Relaxed structures: In0.3125Ga0.6875As/In0.125Al0.625Ga0.25As0.5Sb0.5 on In0.375Al0.625As(001)

Each layer is strained to the substrate's lattice, and an alloy is one quasirandom cell.

Bulk In0.125Al0.625Ga0.25As0.5Sb0.5, strained in its (001) plane (10 Al, 8 As, 4 Ga, 2 In and 8 Sb atoms), relaxed in r2SCAN+rVV10:
32
Lattice="8.235 0 0 0 8.235 0 0 0 12.1508" pbc="T T T"
Ga 8.232 8.231 0.525
Ga 4.143 0.118 0.612
Al 0.086 4.123 0.62
Al 4.014 4.018 0.728
As 2.027 4.16 2.108
Sb 2.044 8.193 2.129
Sb 6.216 0.051 2.207
Sb 6.189 4.078 2.202
Al 2.079 6.045 3.643
In 1.982 2.167 3.78
Al 6.141 6.174 3.769
Al 6.276 2.079 3.898
Sb 0.034 6.057 5.275
As 8.182 2.207 5.384
Sb 4.065 6.136 5.386
Sb 4.165 2.079 5.468
In 0.081 0.082 6.843
Al 8.231 4.042 6.978
Ga 4.005 8.212 6.984
Al 4.122 4.125 7.099
As 2.022 4.09 8.425
As 6.217 4.085 8.433
As 2.089 0.023 8.496
Sb 6.121 0.006 8.5
Al 1.973 6.164 9.804
Ga 2.061 2.069 9.895
Al 6.292 6.041 9.898
Al 6.174 2.173 9.988
As 0.028 2.09 11.333
As 4.089 2.119 11.338
As 0.036 6.141 11.321
Sb 4.11 6.145 11.345

A superlattice of the two layers (15 Al, 34 As, 21 Ga, 12 In and 14 Sb atoms), relaxed in r2SCAN:
96
Lattice="8.235 0 0 0 8.235 0 0 0 35.4965" pbc="T T T"
In 0.042 0.008 0.756
In 0.014 4.115 0.785
In 4.065 8.185 0.835
Ga 4.098 4.156 0.874
As 2.125 4.114 2.348
As 6.101 4.223 2.257
As 6.193 8.13 2.297
As 2.032 0.013 2.437
In 6.16 2.066 3.722
Ga 2.054 6.165 3.748
Ga 6.177 6.171 3.717
Ga 2.069 2.081 3.777
As 4.134 6.181 5.092
As 8.213 6.164 5.104
As 0.076 2.069 5.201
As 4.035 2.06 5.218
Ga 8.228 4.147 6.514
Ga 4.118 4.158 6.503
Ga 4.116 8.2 6.508
Ga 8.23 8.205 6.518
As 2.06 4.221 7.828
As 6.155 0.006 7.908
As 6.169 4.122 7.883
As 2.07 8.139 7.852
In 2.077 2.076 9.298
Ga 6.152 2.083 9.287
Ga 2.072 6.167 9.271
Ga 6.157 6.166 9.271
As 0.006 6.181 10.58
As 8.13 2.06 10.703
As 4.104 6.099 10.667
As 4.215 2.16 10.789
In 0.008 4.164 12.208
Ga 4.118 4.17 12.196
In 4.127 8.208 12.21
In 8.227 8.194 12.216
As 6.079 4.244 13.648
As 2.16 4.131 13.703
As 2.062 0.007 13.788
As 6.175 8.135 13.782
Ga 2.077 2.08 15.112
In 6.164 2.113 15.141
Ga 2.091 6.174 15.12
Ga 6.148 6.148 15.16
As 0.009 6.141 16.478
As 4.112 6.178 16.549
As 0.113 2.101 16.577
As 4.008 2.078 16.603
Ga 0.013 8.208 17.837
Ga 4.11 0.007 17.916
Al 4.025 4.135 17.939
Al 0.085 4.154 17.942
As 2.061 4.216 19.36
Sb 2.036 8.156 19.445
Sb 6.206 0.035 19.469
Sb 6.165 4.101 19.457
Al 2.079 6.033 20.949
In 2.016 2.194 20.991
Al 6.146 6.175 21.034
Al 6.258 2.084 21.123
Sb 0.024 6.051 22.537
As 8.193 2.217 22.571
Sb 4.079 6.133 22.643
Sb 4.17 2.08 22.703
In 0.08 0.103 24.046
Al 8.229 4.024 24.192
Ga 4.006 8.215 24.206
Al 4.128 4.118 24.327
As 2.019 4.081 25.622
As 6.224 4.074 25.636
As 2.086 0.02 25.693
Sb 6.125 0.003 25.702
Al 1.972 6.157 26.984
Ga 2.061 2.064 27.075
Al 6.298 6.032 27.082
Al 6.179 2.167 27.173
As 0.031 2.077 28.497
As 4.092 2.124 28.493
As 0.041 6.14 28.493
Sb 4.112 6.125 28.513
Ga 8.23 8.227 29.842
Ga 4.155 0.119 29.881
Al 0.097 4.109 29.907
Al 4.014 4 30.049
As 2.014 4.11 31.409
Sb 2.07 8.195 31.395
Sb 6.195 0.047 31.493
Sb 6.216 4.055 31.479
Al 2.088 6.039 32.865
Al 6.132 6.154 33.016
In 1.965 2.123 33.097
Al 6.29 2.07 33.182
Sb 0.047 6.165 34.461
Sb 4.052 6.065 34.59
As 8.166 2.071 34.693
Sb 4.184 2.154 34.731
